Relaxed structures: GaAs0.0625Sb0.9375/In0.5Ga0.5As on InP(001)

Each layer is strained to the substrate's lattice, and an alloy is one quasirandom cell.

A superlattice of the two layers (As26Ga36In12Sb22), relaxed in r2SCAN:
96
Lattice="8.3226 0 0 0 8.3226 0 0 0 36.3154" pbc="T T T"
Ga 4.174 4.18 0.802
Ga 8.312 4.177 0.757
Ga 0.066 8.308 0.845
Ga 4.096 8.309 0.856
Sb 2.07 4.184 2.327
As 2.078 8.304 2.307
Sb 6.245 -0.001 2.364
Sb 6.255 4.161 2.362
Ga 2.077 1.984 3.782
Ga 2.077 6.345 3.817
Ga 6.245 2.08 3.92
Ga 6.246 6.242 3.921
Sb 0.033 2.063 5.435
Sb 4.129 2.064 5.43
Sb 0.025 6.261 5.447
Sb 4.137 6.259 5.441
Ga 0.002 0.003 7.028
Ga 4.16 0.003 7.026
Ga 0.02 4.16 7.004
Ga 4.142 4.159 7.002
Sb 2.079 0 8.593
Sb 6.244 0.003 8.591
Sb 2.081 4.162 8.596
Sb 6.243 4.161 8.59
Ga 2.078 2.079 10.158
Ga 6.245 2.066 10.182
Ga 2.078 6.244 10.16
Ga 6.245 6.259 10.183
Sb 4.145 2.052 11.738
Sb 4.144 6.271 11.744
Sb 0.017 2.062 11.752
Sb 0.019 6.261 11.758
Ga 0.004 4.158 13.296
Ga 4.158 4.158 13.254
Ga 0.097 0.004 13.379
Ga 4.069 0.004 13.377
Sb 2.102 4.15 14.841
Sb 6.221 4.158 14.835
As 2.085 0.011 14.864
Sb 6.242 0.002 14.86
Ga 2.098 6.327 16.314
Ga 2.1 1.996 16.362
Ga 6.225 2.088 16.418
Ga 6.222 6.233 16.409
Sb 0.005 2.125 17.932
Sb 0.023 6.204 17.892
Sb 4.161 2.051 18.002
Sb 4.136 6.267 17.962
Ga 0.004 4.183 19.534
Ga 4.149 4.177 19.535
Ga 4.179 8.3 19.601
In 8.297 8.306 19.661
As 2.078 4.163 20.892
As 6.234 4.243 20.923
As 2.202 0.002 21.036
As 6.113 8.231 21.112
In 2.127 2.129 22.539
In 6.2 2.131 22.522
In 2.116 6.198 22.535
Ga 6.193 6.183 22.479
As 8.197 6.231 23.903
As 8.321 2.076 24.037
As 4.277 6.125 24.034
As 4.169 2.195 24.166
In 8.284 4.197 25.547
In 8.273 8.273 25.547
Ga 4.205 4.202 25.565
In 4.201 8.283 25.554
As 2.185 4.267 26.962
As 6.14 4.164 27.077
As 2.076 8.21 27.076
As 6.238 0.003 27.193
In 2.115 2.116 28.482
Ga 6.202 2.121 28.497
Ga 2.122 6.197 28.472
Ga 6.21 6.208 28.482
As 0 6.129 29.779
As 8.213 2.199 29.892
As 4.171 6.232 29.899
As 4.269 2.084 30.01
Ga 4.204 4.196 31.331
Ga 8.273 4.206 31.307
Ga 4.207 8.282 31.315
In 8.289 8.288 31.271
As 2.073 4.167 32.6
As 2.175 0 32.67
As 6.243 4.274 32.776
As 6.16 8.208 32.806
In 2.101 2.104 34.202
In 2.097 6.224 34.21
In 6.227 2.075 34.25
Ga 6.224 6.248 34.287
As 8.257 6.262 35.715
As 0.023 2.06 35.789
As 4.142 2.078 35.827
As 4.227 6.246 35.752
